Relaxed point defects in Al3AsP2 (Cmc21)

Each is one defect in a periodic cell, named by the atoms that it adds and removes. Nearby atoms may have rearranged, and its site needn't be the most stable one. Unless it was free, the lattice is the bulk crystal's, which may come from another functional.

One interstitial Al atom (Al37As12P24, charge +3), relaxed in r2SCAN:
73
Lattice="-11.7374 0 0 -5.8687 10.1682 0 0 0 -12.8518" pbc="T T T"
Al -7.89 2.254 -12.832
Al -3.851 2.251 -12.834
Al -15.637 9.077 -12.814
Al -7.845 9.077 -12.81
Al -11.721 6.646 -11.612
P -7.847 2.233 -10.457
P -3.87 2.228 -10.462
As -5.861 5.632 -10.466
P -13.653 5.674 -10.478
P -9.803 5.67 -10.476
As -11.735 8.916 -10.474
As -11.731 2.193 -10.434
P -15.643 9.037 -10.438
P -7.816 9.042 -10.436
Al -5.861 1.242 -9.681
Al -5.862 7.958 -9.655
Al -9.734 1.073 -9.57
Al -1.991 1.076 -9.567
Al -11.732 4.449 -9.585
Al -7.809 4.432 -9.603
Al -3.924 4.427 -9.603
Al -13.813 7.896 -9.537
Al -9.652 7.899 -9.533
As -5.879 1.11 -7.255
P -9.786 1.107 -7.207
P -1.967 1.111 -7.205
As -11.745 4.528 -7.179
P -7.856 4.501 -7.248
P -3.898 4.497 -7.249
P -13.724 7.891 -7.196
P -9.766 7.892 -7.191
As -5.876 7.918 -7.221
Al -5.874 5.589 -6.501
Al -11.744 8.96 -6.464
Al -11.743 2.191 -6.432
Al -7.885 2.266 -6.424
Al -3.865 2.264 -6.424
Al -13.757 5.668 -6.391
Al -9.729 5.668 -6.391
Al -15.62 9.059 -6.376
Al -7.864 9.061 -6.372
As -5.863 5.63 -4.051
P -3.892 2.248 -4.048
As -11.733 2.26 -3.97
P -7.835 2.25 -4.046
P -13.716 5.653 -4.01
P -9.749 5.653 -4.009
P -15.636 9.045 -3.996
As -11.734 9.01 -4.012
P -7.832 9.044 -3.991
Al -5.865 1.183 -3.32
Al -7.85 4.47 -3.254
Al -3.882 4.468 -3.254
Al -11.734 4.611 -3.287
Al -5.866 7.952 -3.272
Al -9.727 1.103 -3.193
Al -2.005 1.102 -3.196
Al -13.745 7.876 -3.217
Al -9.733 7.874 -3.211
As -5.871 1.191 -0.851
P -3.971 4.443 -0.859
P -7.78 4.451 -0.861
P -9.781 1.125 -0.807
P -1.97 1.123 -0.809
As -11.739 4.596 -0.751
P -13.725 7.893 -0.794
P -9.776 7.89 -0.777
As -5.875 7.91 -0.816
Al -11.753 9.075 -0.173
Al -13.901 5.635 -0.089
Al -9.577 5.629 -0.086
Al -5.872 5.597 -0.063
Al -11.743 2.185 -0.021

One interstitial Al atom (Al37As12P24, charge +2, atomic moments summing to 0.4 μB), loosely relaxed in r2SCAN:
73
Lattice="-11.7374 0 0 -5.8687 10.1682 0 0 0 -12.8518" pbc="T T T"
Al -7.885 2.261 -12.833
Al -3.862 2.259 -12.834
Al -15.621 9.061 -12.826
Al -7.854 9.064 -12.825
Al -11.733 6.69 -11.581
P -3.88 2.245 -10.458
P -7.847 2.25 -10.454
As -5.865 5.629 -10.462
P -13.678 5.662 -10.466
P -9.792 5.662 -10.474
As -11.734 9.003 -10.453
As -11.731 2.192 -10.447
P -15.642 9.038 -10.446
P -7.817 9.041 -10.445
Al -5.869 1.246 -9.663
Al -5.863 7.956 -9.668
Al -9.73 1.078 -9.588
Al -2 1.081 -9.589
Al -7.825 4.448 -9.597
Al -3.912 4.447 -9.596
Al -11.734 4.458 -9.608
Al -13.797 7.904 -9.555
Al -9.67 7.906 -9.553
P -9.779 1.107 -7.219
As -5.877 1.132 -7.234
P -1.976 1.11 -7.221
As -11.743 4.521 -7.193
P -7.852 4.5 -7.236
P -3.9 4.501 -7.234
P -13.718 7.891 -7.204
P -9.769 7.892 -7.201
As -5.875 7.917 -7.229
Al -11.744 2.18 -6.454
Al -5.875 5.588 -6.489
Al -11.743 8.972 -6.467
Al -7.886 2.271 -6.408
Al -3.864 2.272 -6.409
Al -13.751 5.666 -6.39
Al -9.731 5.667 -6.39
Al -15.616 9.058 -6.385
Al -7.865 9.06 -6.385
As -11.733 2.236 -4
P -7.841 2.252 -4.033
P -3.89 2.25 -4.035
P -13.708 5.649 -4.008
P -9.755 5.648 -4.009
As -5.864 5.629 -4.042
P -15.635 9.04 -4.007
As -11.731 9.012 -4.013
P -7.829 9.042 -4.005
Al -5.867 1.185 -3.303
Al -11.733 4.575 -3.285
Al -5.865 7.953 -3.269
Al -9.731 1.094 -3.19
Al -2.004 1.096 -3.193
Al -7.855 4.472 -3.235
Al -3.877 4.472 -3.234
Al -13.743 7.876 -3.206
Al -9.725 7.875 -3.204
P -9.772 1.109 -0.805
P -1.98 1.115 -0.807
As -5.877 1.176 -0.842
As -11.738 4.531 -0.789
P -7.794 4.462 -0.847
P -3.955 4.459 -0.845
P -13.717 7.889 -0.795
P -9.764 7.889 -0.792
As -5.872 7.908 -0.814
Al -13.848 5.621 -0.079
Al -9.629 5.624 -0.082
Al -5.873 5.59 -0.062
Al -11.738 9.053 -0.141
Al -11.741 2.17 -0.044

As in place of one Al atom (Al71As25P48, charge +2), relaxed in r2SCAN:
144
Lattice="11.7374 6.7788 -6.4259 11.7374 -6.7788 6.4259 0 -13.5577 -6.4259" pbc="T T T"
As 11.739 -4.535 -10.462
P 9.769 -7.899 -10.444
P 13.712 -7.897 -10.443
Al 11.74 -2.207 -9.772
Al 11.741 -8.981 -9.707
Al 9.739 -5.671 -9.674
Al 13.74 -5.669 -9.674
Al 7.867 -9.059 -9.627
Al 15.611 -9.061 -9.625
As 11.742 -2.224 -7.253
P 1.974 -12.439 -7.235
As 5.872 -12.405 -7.239
P 9.769 -12.439 -7.235
P 13.707 -12.438 -7.235
As 17.606 -12.405 -7.239
P 21.5 -12.439 -7.234
P 3.903 -9.047 -7.237
P 7.849 -9.032 -7.241
As 11.739 -9.033 -7.247
P 15.626 -9.031 -7.239
P 19.572 -9.045 -7.237
As 5.9 -5.639 -7.248
P 9.782 -5.647 -7.228
P 13.692 -5.642 -7.227
As 17.578 -5.638 -7.247
P 7.825 -2.262 -7.243
P 15.652 -2.261 -7.241
P 9.781 1.099 -7.24
P 13.695 1.1 -7.242
As 11.739 4.53 -7.238
Al 11.738 -11.371 -6.47
Al 5.871 -7.968 -6.482
Al 17.605 -7.967 -6.48
As 11.737 -4.561 -6.466
Al 11.738 2.204 -6.479
Al 3.865 -11.268 -6.414
Al 7.881 -11.269 -6.403
Al 15.597 -11.27 -6.405
Al 19.611 -11.267 -6.412
Al 9.755 -7.929 -6.38
Al 13.722 -7.926 -6.38
Al 7.849 -4.448 -6.374
Al 15.63 -4.447 -6.373
Al 9.671 -1.096 -6.373
Al 13.81 -1.092 -6.37
As 5.873 -14.704 -4.027
P 9.773 -14.678 -4.027
P 13.708 -14.678 -4.026
As 17.604 -14.704 -4.029
P 3.902 -11.284 -4.02
P 7.841 -11.288 -4.02
As 11.74 -11.315 -4.019
P 15.638 -11.288 -4.023
P 19.577 -11.284 -4.018
P 1.98 -7.895 -4.018
As 5.871 -7.921 -4.031
P 9.77 -7.912 -4.015
P 13.712 -7.911 -4.016
As 17.607 -7.921 -4.03
P 21.5 -7.895 -4.019
P 3.896 -4.507 -4.023
P 7.829 -4.497 -4.01
As 11.741 -4.527 -3.992
P 15.654 -4.499 -4.011
P 19.585 -4.506 -4.021
As 5.867 -1.141 -4.019
P 9.751 -1.108 -4.012
P 13.731 -1.107 -4.011
As 17.613 -1.14 -4.018
As 11.739 2.247 -4.03
P 7.843 2.277 -4.022
P 15.639 2.276 -4.023
Al 11.74 -15.757 -3.268
Al 5.871 -12.378 -3.279
Al 17.607 -12.378 -3.28
Al 5.852 -5.597 -3.263
Al 17.63 -5.597 -3.261
Al 11.742 -2.123 -3.275
Al 5.868 1.195 -3.27
Al 17.614 1.196 -3.269
Al 7.881 -15.844 -3.198
Al 15.6 -15.846 -3.199
Al 9.733 -12.46 -3.193
Al 13.747 -12.459 -3.193
Al 3.873 -9.062 -3.204
Al 7.86 -9.074 -3.189
Al 15.619 -9.076 -3.188
Al 19.607 -9.061 -3.204
Al 11.741 -8.995 -3.246
Al 2 -5.667 -3.203
Al 9.672 -5.71 -3.191
Al 13.809 -5.709 -3.192
Al 21.479 -5.668 -3.201
Al 3.86 -2.283 -3.192
Al 7.859 -2.275 -3.17
Al 15.622 -2.276 -3.17
Al 19.621 -2.282 -3.192
Al 9.731 1.127 -3.186
Al 13.748 1.128 -3.186
As 11.738 -15.799 -0.809
P 9.756 -12.44 -0.808
P 13.719 -12.441 -0.809
P 7.841 -9.048 -0.811
As 11.74 -9.027 -0.806
P 15.635 -9.049 -0.811
P 9.775 -5.656 -0.82
P 13.704 -5.657 -0.821
As 5.872 -5.633 -0.813
As 17.608 -5.634 -0.812
P 3.892 -2.275 -0.808
P 7.838 -2.268 -0.802
As 11.74 -2.259 -0.831
P 15.639 -2.267 -0.803
P 19.586 -2.276 -0.809
Al 11.738 -18.135 -0.089
Al 11.739 -11.36 -0.056
Al 5.866 -1.185 -0.055
Al 17.614 -1.185 -0.056
Al 9.729 -14.662 0.013
Al 13.748 -14.663 0.014
Al 7.867 -11.266 0.023
Al 15.612 -11.269 0.021
Al 5.89 -7.954 -0.044
Al 17.589 -7.956 -0.045
Al 9.738 -7.888 0.019
Al 13.742 -7.888 0.02
Al 11.741 -4.58 -0.043
Al 3.866 -4.498 0.021
Al 7.874 -4.488 0.021
Al 15.606 -4.487 0.019
Al 19.614 -4.498 0.022
Al 2.004 -1.103 0.015
Al 9.73 -1.104 0.018
Al 13.75 -1.103 0.019
Al 21.474 -1.104 0.014
As 11.739 -11.307 2.398
P 9.77 -7.893 2.399
P 13.711 -7.893 2.401
P 7.848 -4.508 2.401
As 11.741 -4.533 2.405
P 15.634 -4.51 2.398
Al 11.74 -8.974 3.154
Al 9.734 -5.676 3.232
Al 13.747 -5.676 3.232

P in place of one Al atom (Al71As24P49, charge +2), relaxed in r2SCAN:
144
Lattice="11.7374 6.7788 -6.4259 11.7374 -6.7788 6.4259 0 -13.5577 -6.4259" pbc="T T T"
As 11.739 -4.534 -10.492
P 9.771 -7.89 -10.441
P 13.71 -7.889 -10.44
Al 11.74 -2.222 -9.763
Al 11.74 -8.982 -9.711
Al 9.758 -5.661 -9.663
Al 13.721 -5.659 -9.665
Al 7.869 -9.055 -9.63
Al 15.609 -9.057 -9.627
As 11.738 -9.042 -7.253
P 1.976 -12.44 -7.245
As 5.872 -12.4 -7.241
P 9.768 -12.44 -7.241
P 13.707 -12.439 -7.242
As 17.605 -12.4 -7.241
P 21.497 -12.441 -7.244
P 3.905 -9.045 -7.241
P 7.861 -9.018 -7.243
P 15.614 -9.017 -7.241
P 19.569 -9.044 -7.241
As 5.915 -5.635 -7.249
P 9.876 -5.599 -7.2
P 13.6 -5.597 -7.202
As 17.561 -5.634 -7.248
P 7.823 -2.262 -7.248
As 11.74 -2.317 -7.232
P 15.654 -2.26 -7.246
P 9.786 1.086 -7.244
P 13.69 1.086 -7.245
As 11.739 4.528 -7.242
Al 11.738 -11.377 -6.472
Al 5.875 -7.965 -6.487
Al 17.601 -7.964 -6.486
P 11.739 -4.568 -6.482
Al 11.738 2.2 -6.485
Al 3.862 -11.268 -6.414
Al 7.884 -11.263 -6.407
Al 15.593 -11.263 -6.409
Al 19.614 -11.266 -6.412
Al 9.772 -7.913 -6.383
Al 13.703 -7.912 -6.383
Al 7.873 -4.445 -6.378
Al 15.605 -4.443 -6.378
Al 9.677 -1.113 -6.378
Al 13.801 -1.112 -6.376
As 11.739 -4.531 -4.101
As 5.873 -14.704 -4.031
P 9.773 -14.679 -4.037
P 13.707 -14.679 -4.036
As 17.604 -14.704 -4.032
P 3.893 -11.287 -4.016
P 7.837 -11.289 -4.023
As 11.74 -11.317 -4.021
P 15.641 -11.289 -4.026
P 19.587 -11.288 -4.014
P 1.975 -7.899 -4.017
As 5.87 -7.922 -4.037
P 9.77 -7.914 -4.021
P 13.711 -7.913 -4.021
As 17.608 -7.922 -4.036
P 21.506 -7.9 -4.018
P 3.895 -4.509 -4.026
P 7.83 -4.498 -4.017
P 15.652 -4.499 -4.018
P 19.586 -4.508 -4.024
As 5.865 -1.14 -4.021
P 9.752 -1.109 -4.019
P 13.729 -1.108 -4.018
As 17.614 -1.14 -4.021
As 11.739 2.247 -4.036
P 7.843 2.279 -4.025
P 15.638 2.278 -4.026
Al 11.74 -15.757 -3.279
Al 5.866 -12.378 -3.281
Al 17.611 -12.378 -3.281
Al 11.74 -8.997 -3.252
Al 5.852 -5.598 -3.269
Al 17.629 -5.598 -3.267
Al 11.741 -2.136 -3.299
Al 5.866 1.197 -3.274
Al 17.614 1.197 -3.273
Al 7.882 -15.845 -3.205
Al 15.597 -15.846 -3.205
Al 9.731 -12.462 -3.198
Al 13.748 -12.461 -3.198
Al 3.872 -9.062 -3.208
Al 7.858 -9.075 -3.194
Al 15.62 -9.076 -3.193
Al 19.608 -9.062 -3.209
Al 1.998 -5.67 -3.206
Al 9.681 -5.707 -3.214
Al 13.799 -5.705 -3.217
Al 21.482 -5.671 -3.204
Al 3.857 -2.283 -3.197
Al 7.859 -2.275 -3.178
Al 15.621 -2.276 -3.177
Al 19.623 -2.282 -3.197
Al 9.731 1.127 -3.192
Al 13.747 1.128 -3.193
As 11.739 -2.263 -0.851
As 11.738 -15.796 -0.82
P 9.752 -12.442 -0.811
P 13.723 -12.443 -0.812
P 7.841 -9.048 -0.817
As 11.739 -9.029 -0.813
P 15.636 -9.049 -0.816
P 9.778 -5.653 -0.839
P 13.699 -5.654 -0.841
As 5.871 -5.634 -0.82
As 17.608 -5.635 -0.818
P 3.888 -2.277 -0.81
P 7.836 -2.267 -0.811
P 15.64 -2.267 -0.81
P 19.588 -2.277 -0.812
Al 11.737 -18.135 -0.111
Al 11.739 -11.362 -0.061
Al 11.74 -4.579 -0.054
Al 5.864 -1.184 -0.06
Al 17.614 -1.184 -0.06
Al 9.729 -14.665 0.011
Al 13.747 -14.665 0.012
Al 7.86 -11.267 0.019
Al 15.617 -11.269 0.018
Al 5.891 -7.954 -0.047
Al 17.588 -7.956 -0.047
Al 9.738 -7.886 0.007
Al 13.74 -7.886 0.007
Al 3.862 -4.504 0.017
Al 7.874 -4.488 0.009
Al 15.604 -4.488 0.007
Al 19.617 -4.503 0.018
Al 2.002 -1.101 0.014
Al 9.73 -1.107 0.006
Al 13.748 -1.105 0.008
Al 21.475 -1.103 0.013
As 11.74 -11.307 2.394
P 9.77 -7.892 2.389
P 13.711 -7.892 2.39
P 7.848 -4.508 2.391
As 11.74 -4.533 2.394
P 15.632 -4.509 2.389
Al 11.74 -8.972 3.147
Al 9.732 -5.676 3.223
Al 13.747 -5.675 3.222
